Relaxed structures: amorphous SiO2/HfO2 with an oxide layer of 75% Nd and 25% Ta

Each slab has the added oxide between SiO2 below and HfO2 above. Learned potentials melted, quenched and relaxed it. DFT then relaxed only its middle, for up to 12 steps.

A slab (Hf24Nd6O110Si24Ta2), relaxed in r2SCAN:
166
Lattice="10.5 0 0 0 10.5 0 0 0 29" pbc="T T F"
O 6.88 1.986 5.076
O 9.453 3.037 5.066
O 0.9 5.006 5.17
O 8.8 5.603 5.291
O 7.811 8.13 5.311
O 8.746 0.333 5.449
O 3.539 5.602 5.468
O 6.226 5.941 5.57
O 4.389 0.881 5.729
Si 8.409 1.913 5.652
Si 9.922 4.499 5.686
O 1.839 7.519 5.68
O 4.967 3.49 5.775
Si 2.026 5.938 5.933
Si 7.684 6.596 5.913
Si 5.539 1.998 5.999
O 10.185 8.838 5.999
O 2.057 10.131 5.981
Si 4.941 5.082 6.086
Si 8.664 9.329 6.06
Si 1.22 8.806 6.423
Si 3.386 0.126 6.77
O 8.416 2.32 7.223
O 10.035 4.465 7.315
O 5.978 1.661 7.545
O 1.813 5.718 7.534
O 7.998 6.759 7.527
O 3.985 9.291 7.456
O 8.048 9.364 7.58
O 4.933 5.23 7.689
O 3.024 1.074 8.014
O 1.264 8.725 8.044
O 1.68 3.224 8.112
Si 0.859 4.606 8.229
O 5.887 7.891 8.238
Si 7.259 2.281 8.339
Si 7.469 8.053 8.379
Si 4.512 8.521 8.757
O 6.753 3.721 8.86
Si 2.733 2.342 8.994
Si 5.249 4.357 9.028
O 4.11 3.22 9.22
O 3.249 7.57 9.201
Si 1.739 8.184 9.505
O 7.718 1.387 9.572
O 0.562 4.827 9.787
O 8.183 8.078 9.814
O 4.886 9.563 9.919
O 0.331 7.475 9.968
O 2.109 1.931 10.416
O 5.387 5.282 10.351
Si 9.392 7.505 10.708
O 2.059 8.963 10.948
O 9.086 5.96 11.106
Si 7.65 1.222 11.154
Si 10.362 4.941 11.219
Si 5.467 9.525 11.423
O 9.117 0.513 11.471
O 6.415 0.293 11.578
O 6.26 8.123 11.657
O 9.826 3.511 11.777
O 3.719 7.034 11.875
O 7.459 2.572 12.004
Hf 5.533 6.364 11.969
O 9.399 8.362 12.095
Si 2.995 8.455 12.221
Nd 0.906 1.745 12.283
O 0.878 5.525 12.355
O 4.177 9.598 12.41
Si 9.244 9.892 12.668
O 7.041 5.024 13.344
Ta 8.416 3.462 13.42
O 0.177 10.156 13.384
O 1.572 3.356 13.746
O 2.311 8.267 13.653
O 8.01 10.081 13.653
Si 0.854 4.784 13.852
O 9.463 1.992 14.019
O 5.3 6.574 14.03
O 9.716 4.686 14.159
Si 6.45 5.673 14.743
Nd 0.306 8.173 14.755
O 7.223 2.842 14.884
O 1.439 5.845 14.924
Hf 8.467 0.762 15.303
Nd 3.449 6.861 15.444
O 5.504 4.675 15.693
O 7.532 6.325 15.729
O 5.089 8.63 15.709
O 6.446 0.683 15.916
O 9.169 9.486 15.942
O 3.958 1.383 15.962
Hf 5.557 2.706 16.053
O 1.891 8.327 16.312
Ta 4.838 10.219 16.494
O 8.723 1.68 17.096
Nd 7.509 8.35 17.179
O 3.714 3.484 17.842
O 3.523 9.862 17.842
Nd 2.259 1.475 17.878
O 6.259 2.8 17.916
Nd 7.39 5.057 17.914
O 3.371 6.561 17.892
O 5.961 6.752 18.049
O 0.956 3.362 18.089
O 5.969 10.134 18.103
O 0.91 6.485 18.242
O 0.903 10.067 18.168
Hf 1.976 8.289 18.31
O 8.692 6.963 18.425
Hf 2.311 4.9 18.522
Hf 7.552 1.09 18.588
O 8.475 9.804 18.812
O 9.019 4.613 19.452
O 3.763 1.376 19.592
Hf 4.861 3.143 19.629
Hf 4.825 6.676 19.635
Hf 10.285 3.112 19.722
Hf 10.055 6.422 19.683
Hf 10.186 10.256 19.706
O 3.442 8.339 19.823
Hf 4.69 9.98 19.767
O 8.976 1.581 19.852
O 6.144 4.84 20.016
O 3.625 4.876 19.996
O 0.982 1.391 20.131
O 0.564 8.343 20.074
O 6.208 1.41 20.172
O 0.974 4.846 20.206
O 5.992 8.4 20.217
O 4.977 3.126 21.818
O 10.226 3.121 21.81
O 4.977 6.626 21.817
O 10.225 6.624 21.81
O 4.978 10.128 21.817
O 10.227 10.126 21.814
O 2.257 3.127 22.005
O 7.505 3.128 22.011
O 2.256 6.625 22.01
O 7.506 6.629 22.017
O 2.257 10.125 22.008
O 7.507 10.13 22.012
Hf 1.142 1.375 22.291
Hf 6.391 1.379 22.301
Hf 1.144 4.874 22.292
Hf 6.394 4.878 22.302
Hf 1.144 8.375 22.293
Hf 6.395 8.38 22.3
Hf 3.728 3.125 23.401
Hf 8.982 3.125 23.398
Hf 3.73 6.624 23.402
Hf 8.984 6.626 23.401
Hf 3.729 10.125 23.4
Hf 8.981 10.128 23.4
O 2.585 1.378 23.817
O 5.027 1.375 23.777
O 7.836 1.379 23.825
O 10.279 1.376 23.77
O 2.585 4.875 23.822
O 5.028 4.877 23.776
O 7.838 4.877 23.828
O 10.28 4.874 23.767
O 2.585 8.376 23.823
O 5.028 8.375 23.773
O 7.838 8.382 23.827
O 10.28 8.371 23.769

A slab (Hf24Nd6O110Si24Ta2), relaxed in r2SCAN:
166
Lattice="10.5 0 0 0 10.5 0 0 0 30" pbc="T T F"
O 8.882 0.385 5.202
O 0.942 1.291 5.295
O 3.593 0.827 5.429
O 0.524 9.231 5.424
O 6.196 0.616 5.514
O 0.556 6.672 5.656
Si 10.387 0.167 5.782
O 2.601 3.229 5.937
Si 7.65 1.052 6.047
Si 2.325 1.642 6.038
O 7.774 2.646 5.995
O 9.667 4.363 6.153
O 2.803 8.039 6.16
O 5.389 7.23 6.344
Si 1.197 8.036 6.277
Si 4.857 0.524 6.412
O 7.023 5.058 6.417
O 4.294 5.002 6.748
Si 0.125 5.529 6.722
Si 8.195 3.984 6.774
Si 5.708 5.776 7.005
Si 4.173 8.086 7.021
O 4.696 9.592 7.114
Si 2.924 4.26 7.152
O 10.269 0.291 7.392
O 1.544 5.079 7.382
O 7.701 0.554 7.599
O 2.305 1.253 7.641
O 4.858 1.587 7.67
O 9.619 6.216 7.816
O 0.794 8.129 7.874
O 8.791 8.791 8.296
Si 8.999 10.402 8.302
O 8.339 3.732 8.37
Si 3.509 1.893 8.547
O 3.883 7.493 8.515
O 3.242 3.494 8.557
O 5.988 5.991 8.593
Si 9.894 7.629 8.553
Si 5.059 6.867 9.563
O 9.126 0.227 9.854
Si 8.707 3.655 9.919
O 3.594 1.365 10.042
O 10.228 3.047 10.13
O 10.252 7.883 10.133
O 5.899 8.014 10.293
O 8.721 5.156 10.56
O 1.438 10.431 10.562
O 6.21 0.078 10.684
O 7.714 2.625 10.693
O 4.24 6.022 10.702
Nd 1.997 7.254 10.795
O 3.801 9.378 10.898
Si 2.923 0.263 11.009
Si 5.432 9.271 11.238
Hf 10.217 9.655 11.349
O 0.679 5.718 11.548
Ta 7.697 0.884 11.598
Si 10.453 2.652 11.698
Si 9.665 5.375 11.918
O 9.758 1.218 12.027
O 1.502 2.691 12.145
O 8.419 9.577 12.216
Si 4.503 5.866 12.412
O 9.639 3.81 12.521
O 1.072 8.631 12.492
O 3.115 0.76 12.568
O 6.011 6.123 12.803
O 3.326 6.941 12.826
O 5.639 9.102 12.801
O 4.064 4.39 12.907
O 6.955 1.414 13.124
O 8.886 6.156 13.065
Si 2.123 1.813 13.363
Nd 7.378 7.77 13.788
O 0.898 1.063 14.088
Hf 2.238 8.124 14.078
Nd 7.598 4.057 14.157
O 3.064 2.568 14.431
Si 4.188 3.816 14.463
Nd 5.11 0.412 14.584
O 5.58 3.025 14.695
O 9.159 2.614 14.816
O 3.357 9.438 14.83
Si 10.193 1.467 15.161
O 1.099 7.141 15.253
O 6.818 9.527 15.372
O 4.005 4.999 15.51
O 7.156 5.999 15.458
O 9.469 0.103 15.58
O 9.087 7.97 15.968
O 1.619 4.536 16.323
O 0.62 1.967 16.408
Ta 8.272 9.524 16.604
Hf 10.485 6.32 16.668
O 4.685 0.826 16.824
Si 0.677 3.449 17.048
O 9.832 4.354 17.132
Hf 6.682 6.241 17.334
Hf 3.327 5.131 17.483
O 7.419 0.893 17.648
O 4.744 6.601 17.617
O 4.135 3.271 17.712
O 6.763 4.246 17.734
O 6.991 8.299 17.805
O 1.506 6.476 17.921
Hf 3.111 1.443 18.056
Hf 5.984 2.3 18.056
O 8.948 6.535 18.137
O 2.437 10.024 18.098
O 1.548 2.967 18.379
O 9.203 9.646 18.382
Nd 4.849 9.226 18.59
O 9.536 2.485 19.106
O 4.738 1.075 19.232
Nd 8.528 4.479 19.333
Hf 8.497 0.835 19.514
Hf 8.447 8.025 19.534
O 3.028 5.026 19.62
Hf 1.398 9.621 19.799
O 6.976 2.498 19.863
Hf 1.392 6.263 19.923
O 7.111 6.452 19.929
O 2.901 8.083 19.871
O 2.386 1.19 20.008
O 0.109 7.977 19.963
O 7.116 9.692 20.011
Hf 0.749 2.53 20.214
O 0.274 4.633 20.198
O 10.471 0.552 20.255
O 4.683 9.757 21.084
O 4.639 2.844 21.233
O 4.718 6.325 21.226
O 8.146 1.035 21.606
Hf 3.757 1.075 21.635
O 8.085 4.47 21.633
O 8.197 8.042 21.608
O 2.149 2.942 21.722
Hf 3.745 4.596 21.673
O 2.217 9.762 21.714
O 2.263 6.332 21.77
Hf 3.755 8.024 21.777
Hf 6.636 2.799 21.991
Hf 6.635 6.302 21.99
Hf 6.636 9.8 21.993
O 5.746 1.05 22.616
O 10.221 2.79 22.647
O 5.747 4.55 22.608
O 10.22 6.295 22.649
O 5.745 8.05 22.617
O 10.22 9.794 22.658
Hf 9.158 1.048 23.363
Hf 9.159 4.548 23.35
Hf 9.158 8.048 23.359
O 2.798 1.046 23.536
O 2.8 4.55 23.535
O 2.802 8.048 23.547
Hf 1.471 2.795 23.583
Hf 1.472 6.296 23.585
Hf 1.473 9.794 23.589
O 7.944 2.798 23.71
O 7.942 6.292 23.705
O 7.941 9.794 23.716
O 0.432 1.048 24.432
O 0.433 4.543 24.423
O 0.431 8.042 24.43

A slab (Hf24Nd6O110Si24Ta2), relaxed in r2SCAN:
166
Lattice="10.5 0 0 0 10.5 0 0 0 30" pbc="T T F"
O 8.595 2.858 5.494
O 0.786 3.398 5.67
O 10.207 0.818 5.758
O 5.875 2.416 5.816
O 2.65 5.409 5.833
O 3.262 2.797 5.969
O 3.583 8.041 6.042
O 1.741 9.798 6.035
Si 10.053 2.413 6.096
O 4.184 0.282 6.255
Si 7.246 3.088 6.395
Si 2.167 3.931 6.374
Si 4.482 1.883 6.5
O 9.866 8.601 6.453
O 5.073 6.066 6.606
Si 3.532 6.531 6.646
O 7.477 7.368 6.644
Si 3.209 9.513 6.63
Si 0.245 10.005 6.569
O 7.181 4.684 6.678
Si 6.567 6.095 7.181
Si 8.673 8.107 7.477
O 10.048 2.59 7.707
O 7.49 2.323 7.804
O 2.063 4.099 8.008
O 4.572 2.184 8.089
O 2.935 6.519 8.167
O 3.147 9.309 8.232
O 0.291 10.341 8.159
O 8.343 9.506 8.271
Si 8.811 2.454 8.726
O 8.938 7.068 8.746
O 6.499 6.269 8.802
Si 2.335 5.307 9.079
Si 9.527 10.202 9.168
O 8.838 3.764 9.65
O 9.011 1.153 9.654
Si 4.34 1.909 9.702
Si 7.662 6.821 9.774
Si 3.271 9.45 9.835
O 0.917 5.513 9.856
O 3.654 0.497 9.999
O 3.483 5.311 10.206
O 5.816 1.997 10.405
O 7.266 8.254 10.372
O 3.33 2.88 10.532
O 9.947 9.338 10.457
O 1.907 8.98 10.561
O 4.386 8.62 10.685
O 7.845 5.716 10.963
Si 8.516 4.247 11.144
Si 3.381 4.254 11.427
Si 0.586 8.725 11.449
Si 0.706 5.532 11.46
O 7.31 0.181 11.605
Si 6.722 1.699 11.707
Si 7.437 9.049 11.775
O 7.756 2.996 11.874
O 0.484 7.104 11.87
O 9.9 4.63 11.986
O 1.913 4.666 12.153
Si 4.571 8.576 12.309
O 4.539 4.259 12.471
O 8.728 8.57 12.527
O 6.197 8.443 12.652
O 0.736 9.47 12.883
O 4.31 10.095 12.917
O 5.895 1.714 13.12
O 3.987 7.428 13.204
O 0.823 1.627 13.643
Si 5.161 0.461 13.992
Si 0.607 0.109 14.065
Nd 4.984 3.625 14.51
Nd 9.392 7.885 14.482
Nd 0.257 3.525 14.647
O 6.901 5.043 14.662
O 9.688 10.297 14.805
O 4.19 1.337 14.936
Nd 5.61 7.436 14.947
O 6.299 10.273 14.867
O 1.806 10.282 15.148
O 1.202 5.435 15.543
O 2.862 3.387 15.553
O 4.378 5.649 15.612
O 8.706 3.038 15.665
O 9.186 5.858 15.845
O 3.928 8.662 15.785
O 0.562 8.018 15.96
O 7.825 8.43 16.055
Nd 8.055 0.428 16.279
Hf 2.628 1.449 16.267
Ta 7.679 4.559 16.259
Ta 2.283 8.764 16.502
Hf 2.87 5.076 16.623
O 0.829 2.327 16.727
O 6.25 3.39 16.914
O 6.692 6.216 17.141
Hf 0.211 6.251 17.133
O 2.265 7.064 17.478
O 2.329 10.263 17.607
O 3.751 1.818 17.875
Hf 7.758 7.934 18.013
O 9.04 4.558 18.145
O 1.224 4.749 18.143
O 9.315 1.321 18.224
O 9.718 7.631 18.336
Hf 10.426 3.002 18.442
O 3.909 4.643 18.397
O 7.657 9.823 18.419
O 4.714 7.811 18.558
Hf 5.283 2.774 18.781
Hf 5.485 6.04 18.866
O 6.512 1.449 19.434
O 6.372 4.287 19.598
O 7.261 6.689 19.593
Nd 2.641 0.81 19.83
O 1.365 2.868 19.835
O 1.624 9.089 19.773
Hf 8.3 0.773 19.859
Hf 2.54 4.577 20.031
Hf 3.302 7.973 20.01
Hf 8.229 4.779 20.087
O 1.688 6.487 20.165
Hf 0.085 7.928 20.175
O 9.132 2.841 20.329
O 4.021 2.872 20.429
O 4.207 6.112 20.537
O 9.505 9.674 20.539
O 9.606 6.144 20.615
O 4.113 9.7 20.577
O 2.888 0.978 22.184
O 8.138 0.984 22.178
O 2.884 4.481 22.182
O 8.133 4.483 22.179
O 2.886 7.982 22.185
O 8.136 7.975 22.181
O 0.164 0.977 22.38
O 5.415 0.978 22.371
O 0.162 4.478 22.384
O 5.411 4.478 22.372
O 0.163 7.972 22.383
O 5.413 7.979 22.373
Hf 4.298 2.727 22.663
Hf 9.549 2.727 22.666
Hf 4.297 6.228 22.662
Hf 9.547 6.225 22.672
Hf 4.297 9.728 22.666
Hf 9.55 9.725 22.665
Hf 1.635 0.975 23.769
Hf 6.885 0.978 23.761
Hf 1.635 4.476 23.77
Hf 6.881 4.477 23.763
Hf 1.635 7.974 23.772
Hf 6.882 7.977 23.764
O 2.928 2.727 24.135
O 8.176 2.73 24.134
O 2.931 6.228 24.138
O 8.176 6.227 24.143
O 2.928 9.73 24.141
O 8.176 9.731 24.132
O 0.486 2.726 24.196
O 5.734 2.728 24.189
O 0.488 6.225 24.202
O 5.735 6.228 24.187
O 0.486 9.724 24.195
O 5.736 9.728 24.189

A slab (Hf24Nd6O110Si24Ta2), relaxed in r2SCAN:
166
Lattice="10.5 0 0 0 10.5 0 0 0 30" pbc="T T F"
O 2.804 2.815 5.499
O 8.186 3.61 5.48
O 5.684 2.677 5.647
O 4.209 0.537 5.71
O 9.304 6.249 5.737
O 0.268 4.088 5.82
O 7.726 0.898 5.864
O 0.856 7.983 5.922
Si 4.201 2.12 6.072
O 6.186 9.282 6.143
Si 7.235 2.443 6.155
Si 9.264 4.665 6.154
O 3.549 8.567 6.23
O 8.827 8.846 6.163
Si 1.425 3.113 6.391
Si 9.853 7.605 6.473
Si 4.667 9.713 6.531
Si 7.643 9.903 6.556
O 0.707 1.694 6.785
Si 2.077 8.446 6.905
O 1.689 9.894 7.51
O 4.124 2.274 7.678
O 8.797 4.752 7.708
O 7.365 2.613 7.777
O 1.978 3.761 7.776
Si 0.971 0.713 8.068
O 2.145 7.383 8.138
O 10.065 7.369 8.1
O 4.688 10.034 8.119
O 7.71 10.076 8.167
Si 2.926 2.761 8.645
Si 7.881 3.848 8.695
O 10.11 0.345 8.83
Si 8.604 0.823 9.133
O 1.993 1.491 9.075
Si 0.854 7.152 9.103
O 8.779 2.534 9.448
Si 4.696 9.51 9.613
O 6.953 4.544 9.81
O 5.371 8.054 9.792
O 3.599 3.558 9.862
O 0.924 5.708 9.879
O 3.194 9.528 10.248
O 0.554 8.179 10.344
O 5.518 0.032 10.528
O 8.128 0.285 10.575
O 3.974 6.138 10.67
O 6.49 2.289 11.064
Si 3.708 4.606 11.082
Si 6.738 0.718 11.243
Si 5.08 7.244 11.188
Si 6.551 3.867 11.263
Si 0.887 5.244 11.446
O 10.181 4.2 11.686
O 5.086 4.214 11.888
O 2.295 4.545 11.874
Si 3.186 9.506 11.883
Si 0.512 8.153 11.972
O 6.273 6.787 12.098
O 4.292 8.328 12.203
O 7.619 4.201 12.443
O 0.678 6.556 12.419
O 3.611 0.415 12.507
O 1.777 9.009 12.485
O 9.72 8.717 12.732
O 6.867 0.334 12.828
O 9.025 2.035 12.809
Si 9.154 3.673 12.828
Si 8.02 1.096 13.712
O 4.434 2.63 14.174
Nd 5.798 8.004 14.213
O 9.518 4.212 14.283
Si 9.303 8.889 14.341
Ta 3.829 0.874 14.402
O 8.94 0.022 14.499
Nd 5.928 4.09 14.538
O 4.673 6.016 14.459
O 8.008 8.024 14.645
O 2.06 1.048 14.77
O 7.349 2.09 14.786
O 4.207 9.562 14.768
O 0.05 8.465 15.275
Nd 0.477 6 15.442
O 2.389 4.791 15.606
O 2.347 7.316 15.996
Nd 9.295 2.417 16.11
Ta 3.812 6.093 16.18
Nd 2.057 9.571 16.29
O 4.051 1.045 16.502
O 5.083 7.54 16.548
Nd 2.326 2.73 16.567
O 4.943 4.444 16.595
O 0.415 1.004 16.78
O 10.431 4.231 16.768
O 6.205 2.563 18.324
O 3.669 6.029 18.262
O 3.658 9.508 18.314
O 6.212 9.691 18.32
O 8.963 2.456 18.357
O 0.995 6.216 18.389
O 1.054 9.463 18.415
Hf 4.99 0.862 18.512
O 3.642 2.731 18.48
O 6.204 6.083 18.532
O 9.015 6.191 18.496
O 9.074 9.586 18.536
O 1.002 2.685 18.613
Hf 5.175 7.921 18.595
Hf 5.141 4.321 18.716
Hf 10.396 0.775 18.787
Hf 10.369 4.48 18.808
Hf 10.284 7.853 18.949
Hf 7.643 2.544 19.943
Hf 2.47 6.144 19.954
Hf 7.635 6.098 19.982
Hf 2.49 9.556 19.979
Hf 7.624 9.677 19.954
O 6.51 0.871 20.141
Hf 2.416 2.646 20.062
O 6.596 7.923 20.123
O 1.353 0.788 20.193
O 6.583 4.284 20.196
O 3.862 0.828 20.294
O 1.338 4.468 20.256
O 1.303 7.846 20.325
O 3.877 7.823 20.329
O 9.077 0.89 20.436
O 9.081 4.321 20.39
O 3.867 4.417 20.407
O 9.076 7.842 20.503
O 2.708 2.602 22.093
O 7.959 2.61 22.096
O 2.713 6.108 22.092
O 7.961 6.107 22.098
O 2.711 9.614 22.097
O 7.963 9.607 22.097
O 5.237 2.606 22.29
O 10.487 2.608 22.293
O 5.239 6.108 22.294
O 10.489 6.106 22.287
O 5.241 9.608 22.288
O 10.489 9.607 22.295
Hf 4.122 0.856 22.581
Hf 9.375 0.857 22.581
Hf 4.126 4.356 22.576
Hf 9.373 4.357 22.581
Hf 4.127 7.859 22.578
Hf 9.375 7.856 22.581
Hf 1.46 2.606 23.68
Hf 6.708 2.606 23.681
Hf 1.461 6.105 23.676
Hf 6.712 6.106 23.684
Hf 1.461 9.607 23.682
Hf 6.71 9.607 23.68
O 2.755 4.356 24.046
O 2.755 7.859 24.048
O 0.312 0.857 24.108
O 2.754 0.858 24.056
O 5.561 0.856 24.107
O 8.002 0.859 24.052
O 0.314 4.359 24.106
O 5.563 4.357 24.105
O 8.004 4.358 24.056
O 0.314 7.854 24.107
O 5.564 7.86 24.108
O 8.005 7.857 24.054

A slab (Hf24Nd6O110Si24Ta2), relaxed in r2SCAN:
166
Lattice="10.5 0 0 0 10.5 0 0 0 29" pbc="T T F"
O 7.322 1.73 5.009
O 6.641 9.567 5.089
O 9.236 10.458 5.118
O 0.609 8.67 5.234
O 7.77 4.581 5.327
O 7.495 7.1 5.275
O 1.306 0.767 5.478
O 10.034 6.24 5.54
Si 7.697 0.242 5.561
O 2.22 6.694 5.734
O 4.83 7.526 5.677
Si 6.352 8.117 5.821
Si 0.179 10.134 5.772
O 3.028 2.708 5.948
Si 7.357 3.101 5.915
Si 8.454 5.959 5.917
O 4.219 4.967 6.037
Si 0.727 7.261 6.035
Si 3.73 6.478 6.301
O 5.844 3.1 6.533
Si 1.938 1.7 6.65
Si 4.263 3.494 6.704
O 8.655 2.882 6.844
O 7.672 0.173 7.195
O 6.643 8.289 7.404
O 0.143 10.117 7.402
O 0.671 2.4 7.45
O 8.443 6.073 7.55
O 0.541 7.594 7.635
O 2.887 0.908 7.736
O 3.634 6.554 7.899
Si 9.725 2.888 8.032
Si 7.491 9.409 8.204
O 3.903 3.24 8.296
Si 0.024 8.908 8.483
O 10.012 4.357 8.666
O 8.925 8.895 8.763
Si 3.522 1.824 8.944
Si 8.806 5.428 9.021
O 4.874 1 9.322
O 9.307 1.968 9.299
Si 3.612 6.079 9.46
O 6.723 9.731 9.594
O 1.081 8.919 9.667
O 7.511 4.751 9.764
O 2.49 4.937 9.768
O 5.088 5.638 9.9
O 9.33 6.57 10.056
O 2.754 2.248 10.273
O 3.274 7.475 10.296
Si 5.528 10.455 10.283
Si 9.94 2.065 10.827
O 0.53 3.296 10.835
Si 2.094 3.692 10.779
Si 1.881 8.073 10.806
Si 6.281 5.067 10.851
O 0.202 0.615 11.005
O 1.013 6.83 11.384
Si 9.91 7.08 11.478
O 9.758 8.694 11.737
O 5.032 10.114 11.679
O 5.757 3.919 11.842
O 6.816 6.32 11.799
O 8.889 2.278 11.978
O 1.861 9.203 11.99
Si 0.329 9.912 12.053
O 2.623 4.104 12.219
O 9.29 6.289 12.747
Si 7.685 6.121 13.157
O 0.145 10.479 13.545
O 7.54 4.625 13.715
Nd 4.71 0.241 13.885
Hf 5.607 3.741 13.94
O 6.479 1.847 14.091
O 3.869 2.552 14.206
Nd 9.167 2.813 14.16
O 0.947 2.881 14.171
Ta 2.387 4.032 14.157
O 4.214 5.209 14.308
O 7.492 7.186 14.342
O 1.423 5.678 14.388
O 5.064 8.43 14.613
Nd 2.988 7.348 14.707
O 2.618 10.195 14.734
Si 1.007 10.006 14.873
O 0.792 8.42 15.054
O 7.197 10.08 15.267
Nd 9.971 6.546 15.585
Ta 6.626 8.431 15.724
O 0.557 0.548 16.014
O 6.464 3.532 16
O 9.21 4.491 16.012
Hf 6.63 1.461 16.131
O 4.879 0.647 16.224
O 2.585 3.912 16.172
O 8.688 1.819 16.275
Nd 2.842 1.549 16.57
O 8.231 7.772 16.684
O 2.861 6.883 16.9
Hf 8.071 3.703 17.399
O 5.636 8.704 17.365
Hf 9.937 0.934 17.709
Hf 3.396 4.838 17.707
O 10.326 6.665 17.952
O 4.216 3.077 18.131
O 0.294 9.557 18.126
O 1.329 1.855 18.198
O 6.811 2.001 18.17
O 4.897 6.178 18.154
Hf 3.808 8.059 18.3
O 8.351 10.21 18.277
Hf 9.117 8.302 18.439
O 3.054 9.931 18.546
O 9.474 2.792 18.555
O 7.155 4.636 18.926
O 1.946 4.665 19.058
Nd 6.332 9.948 19.422
Hf 5.63 2.923 19.529
O 7.563 7.744 19.521
O 2.262 7.721 19.607
Hf 0.624 2.951 19.693
Hf 0.795 6.287 19.666
Hf 6.184 6.262 19.706
Hf 1.399 9.665 19.724
O 4.958 8.034 20.06
O 0.067 0.963 20.157
O 5.019 1.171 20.208
O 10.294 8.123 20.205
O 4.899 4.672 20.267
O 10.176 4.688 20.25
O 0.949 2.841 21.834
O 6.198 2.846 21.827
O 0.951 6.347 21.833
O 6.199 6.343 21.825
O 0.951 9.843 21.837
O 6.2 9.843 21.827
O 3.668 2.844 22.019
O 8.923 2.845 22.027
O 3.673 6.345 22.027
O 8.921 6.347 22.021
O 3.672 9.847 22.02
O 8.925 9.844 22.027
Hf 4.788 1.096 22.306
Hf 10.04 1.095 22.319
Hf 4.786 4.594 22.308
Hf 10.036 4.597 22.312
Hf 4.789 8.096 22.306
Hf 10.041 8.094 22.317
Hf 2.202 2.843 23.416
Hf 7.449 2.844 23.413
Hf 2.202 6.344 23.417
Hf 7.449 6.344 23.412
Hf 2.207 9.844 23.418
Hf 7.452 9.843 23.413
O 0.908 1.095 23.794
O 3.352 1.094 23.836
O 6.156 1.097 23.78
O 8.597 1.094 23.84
O 0.905 4.598 23.785
O 3.347 4.59 23.837
O 6.152 4.595 23.784
O 8.595 4.597 23.836
O 0.91 8.093 23.792
O 3.353 8.097 23.836
O 6.157 8.095 23.781
O 8.598 8.092 23.84
